Relaxed structures from a DFT study of an O vacancy in a stack of amorphous HfO2 between W(110) electrodes

They can include metastable forms and reference structures, such as a clean host or a free molecule. Learned potentials proposed many of the starting structures, and made any amorphous part.

A periodic cell (Hf52O103W80), relaxed in r2SCAN:
235
Lattice="10.3903 0 0 -0.9665 10.9352 0 0.1414 0.2053 28.308" pbc="T T T"
W 7.874 0.435 0.116
W 2.547 1.83 0.112
W -0.124 2.614 0.111
W 4.904 3.886 0.07
W 7.368 5.852 0.104
W 4.426 9.388 0.141
W 1.781 10.072 0.087
W 5.156 1.159 0.16
W 6.103 4.909 2.224
W 3.45 5.626 2.21
W 0.792 6.303 2.152
W 8.547 6.979 2.218
W 5.866 7.645 2.208
W 3.185 8.325 2.245
W 0.524 9.033 2.173
W 8.285 9.682 2.224
W 3.938 0.148 2.316
W 1.274 0.824 2.27
W 9.002 1.492 2.265
W 6.379 2.199 2.274
W 3.711 2.893 2.276
W 1.034 3.565 2.251
W 8.775 4.233 2.266
W 5.632 10.375 2.282
W 7.317 5.949 4.45
W 7.812 0.478 4.501
W 5.148 1.16 4.516
W 2.484 1.854 4.504
W -0.159 2.519 4.505
W 7.558 3.211 4.499
W 4.909 3.897 4.488
W 2.242 4.591 4.46
W -0.409 5.259 4.464
W 4.664 6.621 4.461
W 1.987 7.326 4.465
W -0.659 7.997 4.451
W 7.071 8.683 4.459
W 4.413 9.356 4.481
W 1.74 10.054 4.499
W -0.894 10.725 4.499
W 8.5 6.977 6.648
W 3.914 0.155 6.74
W 3.699 2.861 6.738
W 1.079 3.528 6.717
W 8.772 4.219 6.672
W 6.123 4.889 6.746
W 3.433 5.61 6.733
W 0.805 6.309 6.684
W 5.856 7.632 6.673
W 3.169 8.332 6.709
W 8.278 9.71 6.733
W 5.63 10.396 6.699
W 1.283 0.819 6.783
W 9.002 1.504 6.769
W 6.381 2.169 6.782
W 0.556 9.016 6.757
W 9.924 5.244 8.752
W 7.322 5.865 8.842
W 4.484 9.39 8.804
W -0.067 2.621 8.941
W 4.882 3.886 8.894
W 2.271 4.675 8.893
W 4.595 6.723 8.887
W 9.598 7.862 8.876
W 7.054 8.677 8.883
W -0.826 10.743 8.938
W 5.115 1.142 8.982
W 1.761 10.029 8.986
W 7.807 0.431 9.052
W 2.016 7.31 9.079
W 2.571 1.837 9.157
W 7.671 3.135 9.155
O 5.684 5.426 10.154
O 8.22 8.458 10.64
O 1.816 8.724 10.739
O 1.174 2.282 10.773
O 3.969 1.637 10.915
O 8.046 0.382 11.119
O 7.592 2.952 11.18
O -0.622 10.848 11.302
Hf 0.246 5.308 11.386
Hf -0.19 8.792 11.376
Hf 9.513 1.771 11.464
Hf 3.87 9.077 11.491
Hf 6.008 1.618 11.73
Hf 6.976 9.437 12.049
Hf 2.232 0.944 12.118
Hf 5.6 5.862 12.102
O 5.628 7.906 12.177
O 9.763 3.723 12.335
O 5.14 10.484 12.341
O -0.245 6.935 12.425
O 7.44 5.666 12.488
O 2.664 10.437 12.483
O 5.493 3.71 12.574
O 1.549 5.023 12.929
O 3.087 7.896 13.026
O 8.868 8.937 13.098
O 7.591 1.79 13.342
Hf 7.696 3.817 13.278
O 2.597 2.495 13.403
O 0.119 1.55 13.46
O 0.628 10.341 13.695
O 5.099 1.516 13.824
O 7.112 10.224 13.939
O 4.646 5.672 14.008
Hf 0.784 3.417 14.113
Hf 2.645 6.271 14.108
Hf 2.326 9.403 14.238
Hf 4.335 3.264 14.4
Hf 9.371 7.339 14.352
Hf 9.119 10.67 14.459
O 9.237 4.203 14.594
O 1.109 7.608 14.648
Hf 6.611 0.483 14.673
O 6.477 3.765 15.041
O 2.43 4.441 15.132
O 7.808 6.308 15.107
O 4.168 9.976 15.129
O 9.134 8.914 15.647
Hf 5.788 6.141 15.8
O 3.355 7.259 15.813
O 6.071 8.142 15.897
O 8.719 0.427 15.982
O 0.874 0.547 16.12
O 3.432 2.111 16.128
O -0.239 6.414 16.246
O 0.405 3.402 16.311
O 1.807 9.514 16.262
O 6.343 1.359 16.546
O 4.58 4.356 16.468
Hf 8.995 4.864 16.464
Hf 4.295 8.786 16.84
Hf 1.337 7.538 16.895
Hf 7.619 9.206 16.987
Hf 2.656 0.541 17.121
O 7.03 5.2 17.142
Hf 6.216 3.277 17.173
Hf 2.523 3.86 17.152
Hf 9.906 1.494 17.294
O 8.428 3.009 17.488
O 2.038 5.792 17.715
O 5.841 9.726 17.84
O 3.417 10.527 17.818
O 5.122 6.748 17.864
O 1.715 2.187 18.089
O 7.841 7.712 18.253
O 8.472 10.529 18.304
O 2.989 8.134 18.442
Hf 6.037 0.545 18.495
O 0.415 8.157 18.515
O 5.152 2.345 18.648
O 9.019 5.412 18.752
O 3.508 4.247 19.011
Hf 6.704 6.092 19.025
O 1.292 11.034 19.168
O 9.868 1.742 19.417
O 6.771 4.061 19.421
Hf 3.357 6.267 19.351
Hf 9.412 7.37 19.618
Hf 8.914 3.597 19.673
O 7.43 0.997 19.848
Hf 2.664 9.675 19.775
O 0.668 3.835 19.902
Hf 1.573 1.904 20.161
O 4.195 10.865 20.246
Hf 8.175 10.852 20.323
Hf 4.856 3.584 20.419
O 5.132 5.891 20.393
O 9.127 9.073 20.671
O 7.527 6.889 20.766
O 3.422 2.111 20.972
O 2.337 5.924 20.968
O 3.934 8.304 21.077
O -0.224 6.53 21.238
O 6.542 9.667 21.346
O 0.584 0.422 21.354
O 9.048 4.291 21.466
O 1.63 9.451 21.492
Hf 6.482 0.604 21.748
O 6.154 2.583 21.721
Hf 0.868 4.847 21.668
Hf 5.763 7.788 21.776
O 8.543 1.136 22.111
O 1.289 2.809 22.221
O 4.228 4.071 22.391
Hf -0.235 9.339 22.401
Hf 8.529 5.928 22.68
O 4.657 0.213 22.756
Hf 10.269 1.482 23.04
O 6.461 6.142 22.971
Hf 3.099 9.238 23.006
Hf 3.477 2.173 23.133
O 9.23 7.781 23.254
Hf 5.978 4.084 23.453
O 4.961 8.496 23.505
O 0.022 5.308 23.599
O 7.948 4.081 23.695
O 9.15 10.509 23.74
O 1.144 8.787 23.866
O 2.06 0.973 24.09
O 5.281 2.289 24.291
O 10.153 2.549 24.71
O 2.827 3.491 24.708
O 2.138 6.483 24.82
Hf 0.233 7.08 24.812
O 6.333 10.867 24.861
O 3.123 9.668 24.978
O 8.615 6.142 25.069
O 5.467 4.85 25.214
Hf 9.13 4.162 25.433
Hf 1.128 10.159 25.623
Hf 3.479 5.337 25.658
Hf 4.994 9.205 25.658
Hf 8.198 10.158 25.666
Hf 6.424 1.509 25.807
Hf 1.543 2.344 25.836
O 7.016 8.486 25.782
Hf 6.708 6.45 25.876
O -0.515 8.816 25.864
O 4.712 7.13 25.993
O 7.629 3.074 26.112
O 0.43 0.398 26.159
O 2.864 0.867 26.675
O 0.491 4.154 26.674
O 4.447 10.965 26.765
O 0.464 6.889 26.976
W -0.553 8.311 28.143
W 7.721 3.355 28.216
W 4.73 6.909 28.225
W 2.468 4.671 28.257
W -0.281 5.451 28.27
W 2.131 7.502 28.255
W 7.191 8.828 28.26
W -0.789 11.058 28.258

A periodic cell (Hf52O103W80, net moment 1 μB), relaxed in r2SCAN:
235
Lattice="10.3903 0 0 -0.9665 10.9352 0 0.1414 0.2053 28.308" pbc="T T T"
W 7.886 0.463 0.115
W 2.558 1.856 0.117
W -0.112 2.641 0.117
W 4.914 3.913 0.078
W 7.378 5.883 0.106
W 4.436 9.417 0.14
W 1.792 10.099 0.088
W 5.168 1.187 0.162
W 6.115 4.937 2.232
W 3.46 5.655 2.215
W 0.801 6.332 2.158
W 8.558 7.006 2.223
W 5.875 7.676 2.21
W 3.194 8.355 2.246
W 0.533 9.063 2.177
W 8.294 9.713 2.228
W 3.947 0.179 2.319
W 1.282 0.854 2.275
W 9.012 1.525 2.274
W 6.39 2.229 2.28
W 3.72 2.922 2.284
W 1.043 3.595 2.259
W 8.786 4.264 2.275
W 5.641 10.407 2.287
W 7.818 0.514 4.507
W 5.155 1.195 4.52
W 2.486 1.889 4.515
W -0.154 2.55 4.516
W 7.569 3.244 4.518
W 4.919 3.926 4.497
W 2.248 4.622 4.467
W -0.4 5.288 4.479
W 7.325 5.978 4.455
W 4.672 6.652 4.461
W 1.991 7.357 4.466
W -0.653 8.028 4.454
W 7.08 8.713 4.464
W 4.421 9.391 4.482
W 1.747 10.088 4.5
W -0.889 10.759 4.505
W 3.91 0.192 6.746
W 3.706 2.891 6.745
W 1.077 3.568 6.749
W 8.791 4.257 6.705
W 3.448 5.645 6.719
W 0.805 6.341 6.698
W 8.51 6.994 6.662
W 5.86 7.662 6.675
W 3.175 8.37 6.702
W 0.555 9.057 6.749
W 8.278 9.752 6.731
W 5.627 10.434 6.699
W 1.28 0.862 6.792
W 9.004 1.545 6.793
W 6.389 2.199 6.798
W 6.137 4.917 6.758
W 9.59 7.902 8.842
W 4.48 9.424 8.807
W 4.899 3.915 8.895
W 2.292 4.69 8.857
W 9.963 5.281 8.866
W 7.338 5.884 8.867
W 4.599 6.774 8.871
W 7.044 8.725 8.856
W 5.095 1.174 8.986
W -0.081 2.663 8.994
W 2.023 7.357 9.014
W 1.751 10.061 8.972
W -0.835 10.783 8.956
W 7.801 0.446 9.091
W 2.555 1.874 9.186
W 7.672 3.176 9.199
O 5.648 5.491 10.149
O 8.199 8.41 10.602
O 1.784 8.714 10.696
O 1.088 2.321 10.836
O 3.891 1.625 10.896
O 8.038 0.372 11.135
O 7.567 2.971 11.186
Hf -0.223 8.766 11.349
O -0.648 10.824 11.287
Hf 3.785 9.048 11.522
Hf 9.417 1.832 11.566
Hf 0.485 5.176 11.586
Hf 5.943 1.672 11.755
Hf 6.899 9.355 11.981
Hf 2.092 0.912 12.147
Hf 5.389 5.757 12.148
O 5.52 7.846 12.123
O 2.362 5.254 12.254
O 5.076 10.457 12.291
O -0.012 6.954 12.367
O 5.304 3.638 12.519
O 7.218 5.587 12.544
O 2.572 10.427 12.479
O 9.732 3.745 12.578
O 3.031 7.926 13.124
O 8.826 8.781 13.07
O 7.481 1.851 13.342
O 0.021 1.423 13.428
O 2.399 2.458 13.437
Hf 7.694 3.896 13.557
O 0.572 10.287 13.727
O 5.012 1.43 13.778
O 7.069 10.226 13.812
Hf 2.413 6.149 14.033
O 4.507 5.626 14.08
O 0.459 5.318 14.192
Hf 4.169 3.182 14.31
Hf 9.566 7.148 14.319
Hf 2.318 9.429 14.269
Hf 0.633 3.295 14.444
Hf 9.042 10.526 14.385
Hf 6.578 0.47 14.633
O 8.245 5.717 14.838
O 1.146 7.702 14.792
O 9.031 3.294 15.08
O 6.189 3.76 15.07
O 2.495 4.329 15.172
O 4.185 9.944 15.171
O 9.081 8.818 15.61
O 8.622 0.235 15.925
Hf 5.373 6.121 15.912
O 3.39 7.186 15.919
O 6.074 8.028 15.914
O 0.839 0.774 16.135
O 3.569 2.088 16.07
O 1.828 9.556 16.349
O 6.398 1.375 16.525
O -0.321 6.549 16.51
O 0.476 3.585 16.634
Hf 9.065 4.824 16.551
O 4.497 4.498 16.807
Hf 1.344 7.558 16.93
Hf 4.231 8.836 16.906
Hf 7.565 9.113 16.918
O 6.977 5.301 17.047
Hf 2.689 0.648 17.122
Hf 6.177 3.32 17.131
Hf 9.669 1.416 17.205
Hf 2.527 4.032 17.308
O 8.313 3.001 17.611
O 5.816 9.713 17.833
O 1.985 5.91 17.919
O 3.455 10.625 17.866
O 5.027 6.897 18.009
O 2.135 2.302 18.234
O 8.386 10.521 18.242
O 7.874 7.706 18.268
Hf 6.146 0.598 18.474
O 2.776 8.252 18.533
O 5.163 2.358 18.64
O 8.985 5.342 18.76
Hf 6.687 6.117 19.003
O 1.224 10.995 19.142
O 3.523 4.43 19.224
O 9.976 1.709 19.296
O 6.724 4.125 19.45
Hf 3.381 6.454 19.578
Hf 9.431 7.291 19.584
Hf 8.896 3.513 19.696
O 7.542 1.12 19.834
Hf 2.732 9.846 19.819
O 0.664 3.812 19.941
Hf 1.607 1.915 20.162
Hf 8.247 10.845 20.276
O 4.343 10.941 20.253
Hf 4.869 3.535 20.41
O 5.213 6.081 20.488
O 9.309 9.065 20.519
O 7.637 6.902 20.73
O 3.477 2.036 20.981
O 3.972 8.341 21.005
O 2.365 5.998 21.18
O -0.183 6.495 21.168
O 0.605 0.415 21.347
O 6.664 9.688 21.282
O 9.048 4.282 21.47
O 1.69 9.522 21.512
Hf 0.903 4.827 21.704
Hf 5.826 7.801 21.74
Hf 6.578 0.644 21.769
O 6.225 2.601 21.751
O 8.619 1.162 22.095
O 1.36 2.797 22.234
O 4.251 4.05 22.373
Hf -0.19 9.344 22.372
Hf 8.558 5.918 22.66
O 4.734 0.221 22.762
O 6.51 6.169 22.942
Hf 3.144 9.259 23.02
Hf 10.332 1.471 23.058
Hf 3.514 2.171 23.143
O 9.276 7.778 23.19
Hf 6.001 4.103 23.442
O 4.994 8.508 23.46
O 0.048 5.315 23.589
O 7.964 4.106 23.71
O 9.184 10.494 23.726
O 1.168 8.803 23.852
O 2.084 0.975 24.091
O 5.309 2.317 24.301
O 10.176 2.574 24.702
O 2.853 3.504 24.714
O 2.146 6.497 24.844
Hf 0.251 7.103 24.807
O 6.362 10.898 24.843
O 3.149 9.676 24.98
O 8.648 6.169 25.062
O 5.485 4.889 25.191
Hf 9.152 4.184 25.439
Hf 1.144 10.177 25.623
Hf 3.499 5.354 25.665
O 7.033 8.502 25.735
Hf 5.025 9.226 25.671
Hf 8.215 10.176 25.671
Hf 6.46 1.53 25.814
Hf 1.563 2.369 25.844
O -0.495 8.836 25.849
Hf 6.732 6.473 25.867
O 4.733 7.155 25.991
O 7.646 3.111 26.122
O 0.448 0.422 26.152
O 2.879 0.89 26.678
O 0.511 4.177 26.678
O 4.464 10.995 26.76
O 0.471 6.916 26.981
W 7.733 3.385 28.223
W 4.746 6.935 28.224
W -0.543 8.335 28.152
W 2.479 4.699 28.263
W -0.27 5.478 28.275
W 2.144 7.526 28.259
W 7.204 8.861 28.274
W -0.776 11.084 28.261

A periodic cell (Hf52O103W80), relaxed in r2SCAN:
235
Lattice="10.3903 0 0 -0.9665 10.9352 0 0.1414 0.2053 28.308" pbc="T T T"
W 7.878 0.459 0.128
W 2.553 1.857 0.116
W -0.115 2.639 0.122
W 4.912 3.914 0.076
W 7.371 5.878 0.112
W 4.427 9.416 0.141
W 1.785 10.098 0.088
W 5.163 1.187 0.162
W 6.11 4.938 2.233
W 3.455 5.655 2.216
W 0.795 6.332 2.159
W 8.552 7.008 2.224
W 5.869 7.676 2.21
W 3.189 8.355 2.248
W 0.527 9.064 2.176
W 8.288 9.712 2.231
W 3.941 0.179 2.319
W 1.277 0.854 2.276
W 9.007 1.525 2.275
W 6.383 2.231 2.28
W 3.715 2.922 2.283
W 1.037 3.594 2.259
W 8.78 4.264 2.277
W 5.637 10.406 2.287
W 7.814 0.514 4.507
W 5.151 1.196 4.52
W 2.481 1.89 4.514
W -0.158 2.551 4.518
W 7.566 3.246 4.518
W 4.915 3.927 4.498
W 2.243 4.623 4.468
W -0.404 5.289 4.481
W 7.32 5.979 4.456
W 4.668 6.652 4.464
W 1.986 7.359 4.467
W -0.657 8.029 4.457
W 7.077 8.712 4.465
W 4.417 9.391 4.483
W 1.742 10.088 4.501
W -0.893 10.76 4.505
W 3.906 0.195 6.745
W 3.704 2.893 6.743
W 8.79 4.259 6.706
W 3.443 5.648 6.72
W 0.8 6.341 6.702
W 8.508 6.995 6.667
W 5.856 7.662 6.676
W 3.169 8.372 6.701
W 8.274 9.753 6.732
W 5.624 10.434 6.697
W 1.278 0.863 6.791
W 9.002 1.546 6.793
W 6.387 2.199 6.797
W 1.077 3.569 6.75
W 6.136 4.917 6.759
W 0.551 9.059 6.751
W 9.589 7.906 8.845
W 4.474 9.425 8.802
W 4.892 3.916 8.891
W 2.284 4.694 8.86
W 9.964 5.284 8.871
W 7.338 5.884 8.868
W 4.597 6.777 8.866
W 7.042 8.728 8.857
W 5.1 1.172 8.985
W -0.078 2.664 8.992
W 2.017 7.362 9.021
W 1.75 10.065 8.975
W -0.835 10.79 8.957
W 7.794 0.446 9.095
W 2.557 1.872 9.189
W 7.679 3.178 9.2
O 5.634 5.49 10.139
O 8.201 8.43 10.599
O 1.783 8.735 10.7
O 1.113 2.311 10.819
O 3.931 1.643 10.858
O 8.045 0.374 11.126
O 7.57 2.972 11.171
O -0.667 10.846 11.263
Hf -0.231 8.796 11.36
Hf 3.786 9.069 11.538
Hf 9.426 1.836 11.568
Hf 0.53 5.214 11.637
Hf 5.954 1.676 11.776
Hf 6.907 9.363 12.005
Hf 5.391 5.759 12.146
O 5.528 7.853 12.11
Hf 2.081 0.92 12.178
O 2.419 5.324 12.25
O 5.089 10.464 12.283
O -0.024 6.989 12.355
O 5.321 3.632 12.515
O 7.222 5.587 12.514
O 2.589 10.464 12.492
O 9.753 3.745 12.551
O 3.056 7.951 13.126
O 8.815 8.8 13.07
O 7.51 1.856 13.329
O 0.072 1.425 13.403
O 2.437 2.471 13.43
Hf 7.711 3.909 13.549
O 0.561 10.257 13.674
O 5.043 1.449 13.799
O 7.079 10.252 13.829
O 0.505 5.322 14.1
O 4.554 5.596 14.071
Hf 2.46 6.179 14.081
Hf 4.211 3.213 14.338
Hf 9.594 7.164 14.327
Hf 2.316 9.432 14.284
Hf 0.661 3.306 14.431
Hf 9.051 10.541 14.407
Hf 6.594 0.493 14.67
O 8.258 5.725 14.809
O 1.169 7.706 14.791
O 9.058 3.315 15.045
O 6.24 3.753 15.075
O 2.517 4.339 15.151
O 4.206 9.959 15.163
O 9.101 8.833 15.608
O 3.521 7.183 15.849
Hf 5.432 6.117 15.9
O 6.149 8.022 15.929
O 8.637 0.263 15.951
O 0.837 0.747 16.1
O 3.53 2.106 16.091
O 1.805 9.563 16.329
O -0.306 6.52 16.448
O 6.389 1.392 16.549
Hf 9.071 4.822 16.529
O 0.498 3.597 16.589
O 4.531 4.477 16.767
Hf 4.285 8.806 16.879
Hf 7.608 9.121 16.949
Hf 1.288 7.59 17.04
Hf 2.675 0.63 17.123
O 7.02 5.302 17.057
Hf 9.713 1.413 17.239
Hf 6.211 3.329 17.175
Hf 2.548 3.992 17.276
O 8.36 2.999 17.603
O 2.036 5.898 17.841
O 5.844 9.741 17.811
O 3.433 10.6 17.839
O 5.085 6.865 18.022
O 2.02 2.279 18.201
O 7.904 7.728 18.315
O 8.437 10.529 18.262
Hf 6.08 0.585 18.481
O 2.898 8.221 18.462
O 5.159 2.374 18.661
O 9.007 5.378 18.762
Hf 6.733 6.122 19.035
O 3.489 4.377 19.183
O 1.239 11.017 19.157
O 9.941 1.714 19.352
O 6.75 4.108 19.42
Hf 3.374 6.406 19.532
Hf 9.548 7.341 19.505
Hf 8.926 3.552 19.685
O 7.491 1.047 19.837
Hf 2.677 9.765 19.779
O 0.661 3.829 19.931
Hf 1.601 1.917 20.162
Hf 8.218 10.83 20.292
O 4.263 10.896 20.251
Hf 4.875 3.601 20.422
O 5.182 5.951 20.482
O 9.252 9.05 20.551
O 7.549 6.889 20.809
O 3.458 2.086 20.992
O 3.951 8.282 21.009
O 2.366 5.956 21.148
O -0.211 6.518 21.171
O 6.612 9.674 21.316
O 0.594 0.404 21.357
O 9.033 4.291 21.472
O 1.677 9.506 21.515
Hf 6.534 0.629 21.74
Hf 0.875 4.845 21.695
O 6.193 2.601 21.751
Hf 5.799 7.773 21.756
O 8.584 1.147 22.1
O 1.322 2.8 22.233
O 4.242 4.063 22.408
Hf -0.204 9.332 22.357
Hf 8.524 5.947 22.631
O 4.705 0.23 22.768
Hf 10.3 1.469 23.042
O 6.474 6.175 23.021
Hf 3.127 9.262 23.012
Hf 3.502 2.175 23.126
O 9.259 7.781 23.218
Hf 5.985 4.099 23.463
O 4.976 8.521 23.483
O 0.02 5.322 23.594
O 7.953 4.111 23.704
O 9.183 10.493 23.734
O 1.156 8.802 23.856
O 2.08 0.978 24.107
O 5.294 2.31 24.314
O 10.172 2.564 24.7
O 2.835 3.509 24.719
O 2.134 6.493 24.844
Hf 0.235 7.099 24.801
O 6.356 10.89 24.867
O 3.131 9.681 24.983
O 8.64 6.173 25.095
O 5.475 4.86 25.234
Hf 9.147 4.184 25.407
Hf 1.13 10.185 25.599
Hf 3.483 5.347 25.661
Hf 5.008 9.223 25.657
Hf 8.214 10.164 25.656
Hf 6.445 1.532 25.809
Hf 1.553 2.368 25.837
O 7.023 8.501 25.772
Hf 6.72 6.461 25.867
O -0.501 8.833 25.86
O 4.724 7.15 25.992
O 7.667 3.083 26.123
O 0.431 0.417 26.163
O 2.865 0.882 26.685
O 0.489 4.173 26.677
O 4.46 10.99 26.766
O 0.47 6.914 26.99
W 7.727 3.385 28.223
W 4.737 6.938 28.225
W -0.547 8.335 28.151
W 2.476 4.699 28.268
W -0.279 5.476 28.275
W 2.138 7.528 28.261
W 7.197 8.855 28.267
W -0.788 11.086 28.26

A periodic cell (Hf52O103W80), relaxed in HSE06:
235
Lattice="10.3903 0 0 -0.9665 10.9352 0 0.1414 0.2053 28.308" pbc="T T T"
W 7.887 0.443 0.148
W 2.563 1.836 0.125
W -0.113 2.635 0.127
W 4.909 3.896 0.097
W 7.385 5.855 0.134
W 1.794 10.092 0.113
W 5.169 1.165 0.187
W 4.435 9.409 0.16
W 6.114 4.921 2.243
W 3.464 5.638 2.227
W 0.802 6.316 2.164
W 8.558 6.989 2.237
W 5.878 7.657 2.218
W 0.535 9.046 2.183
W 8.299 9.693 2.241
W 3.95 0.161 2.329
W 1.287 0.838 2.282
W 9.014 1.506 2.279
W 6.392 2.213 2.287
W 3.722 2.91 2.292
W 1.041 3.577 2.262
W 8.787 4.244 2.288
W 3.197 8.335 2.261
W 5.647 10.385 2.295
W 7.827 0.496 4.505
W 5.159 1.176 4.521
W 2.488 1.871 4.512
W -0.146 2.531 4.515
W 7.575 3.23 4.508
W 4.923 3.905 4.505
W 2.249 4.608 4.47
W -0.393 5.269 4.482
W 7.328 5.962 4.459
W 4.678 6.631 4.474
W 1.997 7.34 4.477
W -0.647 8.009 4.463
W 7.09 8.69 4.461
W 4.426 9.369 4.484
W 1.749 10.069 4.508
W -0.881 10.741 4.501
W 3.912 0.168 6.737
W 3.707 2.88 6.744
W 1.08 3.549 6.737
W 8.799 4.246 6.687
W 3.456 5.624 6.724
W 0.811 6.327 6.699
W 8.519 6.982 6.661
W 5.866 7.639 6.676
W 3.176 8.352 6.713
W 0.561 9.041 6.749
W 8.286 9.729 6.724
W 5.641 10.394 6.677
W 1.286 0.84 6.796
W 9.013 1.525 6.77
W 6.393 2.189 6.793
W 6.149 4.901 6.773
W 2.26 4.689 8.841
W 9.96 5.27 8.832
W 9.589 7.885 8.845
W 4.499 9.401 8.792
W 5.16 1.124 8.887
W 7.318 5.866 8.864
W 4.621 6.713 8.86
W 7.056 8.715 8.85
W -0.846 10.766 8.932
W -0.074 2.649 8.984
W 4.79 3.856 8.963
W 2.03 7.361 9.019
W 1.771 10.083 9.021
W 7.809 0.432 9.07
W 7.726 3.18 9.149
W 2.548 1.787 9.165
O 5.662 5.445 10.16
O 4.348 2.196 10.477
O 8.205 8.385 10.586
O 1.78 8.74 10.702
O 1.101 2.298 10.809
O 7.981 0.437 11.113
O 7.566 2.998 11.103
O -0.77 10.838 11.262
Hf -0.251 8.801 11.35
Hf 3.766 9.119 11.528
Hf 9.394 1.866 11.56
Hf 0.498 5.247 11.613
Hf 6.05 1.675 11.729
Hf 6.905 9.385 11.953
Hf 5.448 5.806 12.148
O 5.52 7.896 12.115
Hf 1.925 0.89 12.215
O 2.375 5.344 12.237
O 5.079 10.491 12.266
O -0.031 7.013 12.358
O 9.751 3.758 12.537
O 7.276 5.649 12.523
O 2.564 10.569 12.477
O 5.444 3.688 12.584
O 3.039 8.005 13.12
O 8.774 8.796 13.057
O 7.556 1.886 13.297
O 0.077 1.418 13.393
O 2.441 2.474 13.391
Hf 7.676 3.948 13.566
O 0.513 10.209 13.636
O 5.078 1.484 13.755
O 7.062 10.285 13.788
O 0.491 5.346 14.094
O 4.553 5.631 14.057
Hf 2.452 6.203 14.056
Hf 4.218 3.224 14.31
Hf 9.584 7.163 14.323
Hf 2.299 9.466 14.27
Hf 0.659 3.338 14.404
Hf 9.006 10.513 14.395
Hf 6.59 0.52 14.651
O 8.247 5.731 14.828
O 1.164 7.723 14.785
O 9.06 3.335 15.032
O 6.239 3.75 15.098
O 2.519 4.356 15.115
O 4.198 9.994 15.148
O 9.061 8.826 15.595
O 3.507 7.193 15.847
O 8.626 0.243 15.943
Hf 5.408 6.125 15.915
O 6.121 8.032 15.932
O 0.825 0.714 16.127
O 3.499 2.108 16.071
O 1.832 9.563 16.316
O -0.305 6.525 16.435
Hf 9.076 4.823 16.526
O 6.391 1.397 16.552
O 0.511 3.606 16.555
O 4.525 4.463 16.75
Hf 4.259 8.828 16.856
Hf 1.289 7.583 17.033
Hf 7.582 9.114 16.957
Hf 2.666 0.637 17.131
O 7.013 5.301 17.062
Hf 9.699 1.386 17.246
Hf 6.214 3.335 17.185
Hf 2.549 3.984 17.252
O 8.374 3.001 17.605
O 2.041 5.892 17.824
O 5.82 9.736 17.806
O 3.419 10.605 17.847
O 5.076 6.847 18.015
O 2.013 2.283 18.201
O 7.894 7.727 18.322
O 8.404 10.526 18.269
Hf 6.07 0.581 18.482
O 2.898 8.221 18.459
O 5.162 2.373 18.664
O 9.001 5.384 18.763
Hf 6.728 6.117 19.035
O 3.499 4.373 19.166
O 1.24 11.024 19.166
O 9.934 1.705 19.356
O 6.746 4.107 19.419
Hf 3.371 6.393 19.512
Hf 9.531 7.346 19.525
Hf 8.933 3.561 19.685
O 7.481 1.027 19.84
Hf 2.67 9.758 19.787
O 0.649 3.82 19.935
Hf 1.594 1.913 20.167
O 4.251 10.893 20.248
Hf 8.209 10.828 20.31
Hf 4.867 3.596 20.428
O 5.177 5.961 20.477
O 9.248 9.055 20.574
O 7.548 6.89 20.804
O 3.447 2.099 21.006
O 3.944 8.288 21.029
O 2.363 5.937 21.127
O -0.217 6.514 21.18
O 6.599 9.669 21.327
O 0.588 0.403 21.373
O 9.032 4.289 21.477
O 1.676 9.506 21.529
Hf 6.524 0.62 21.732
O 6.192 2.596 21.75
Hf 0.871 4.843 21.694
Hf 5.794 7.762 21.762
O 8.582 1.129 22.103
O 1.301 2.794 22.234
O 4.258 4.054 22.425
Hf -0.201 9.33 22.377
Hf 8.537 5.938 22.647
O 4.712 0.221 22.771
O 6.487 6.156 23.009
Hf 3.133 9.254 23.02
Hf 10.295 1.464 23.055
Hf 3.514 2.176 23.146
O 9.271 7.774 23.238
Hf 6.005 4.084 23.473
O 4.974 8.501 23.491
O 0.032 5.329 23.592
O 7.971 4.104 23.73
O 9.188 10.49 23.753
O 1.161 8.795 23.872
O 2.089 0.976 24.128
O 5.312 2.3 24.32
O 10.183 2.559 24.721
O 2.844 3.495 24.731
Hf 0.238 7.086 24.817
O 2.136 6.48 24.871
O 6.363 10.868 24.911
O 3.14 9.67 24.988
O 8.652 6.154 25.109
O 5.481 4.86 25.235
Hf 9.148 4.162 25.446
Hf 1.144 10.169 25.622
Hf 3.495 5.339 25.671
Hf 5.007 9.206 25.685
Hf 8.223 10.148 25.683
Hf 6.444 1.509 25.839
Hf 1.562 2.346 25.85
O 7.027 8.491 25.828
Hf 6.732 6.448 25.895
O -0.486 8.815 25.889
O 4.737 7.132 26.016
O 7.657 3.071 26.142
O 0.445 0.393 26.177
O 2.864 0.854 26.711
O 0.515 4.177 26.713
O 4.451 10.976 26.783
O 0.486 6.902 27.025
W 7.74 3.367 28.233
W -0.532 8.323 28.161
W 2.47 4.666 28.275
W -0.276 5.467 28.289
W 4.736 6.927 28.251
W 2.149 7.525 28.278
W 7.201 8.839 28.278
W -0.782 11.079 28.27
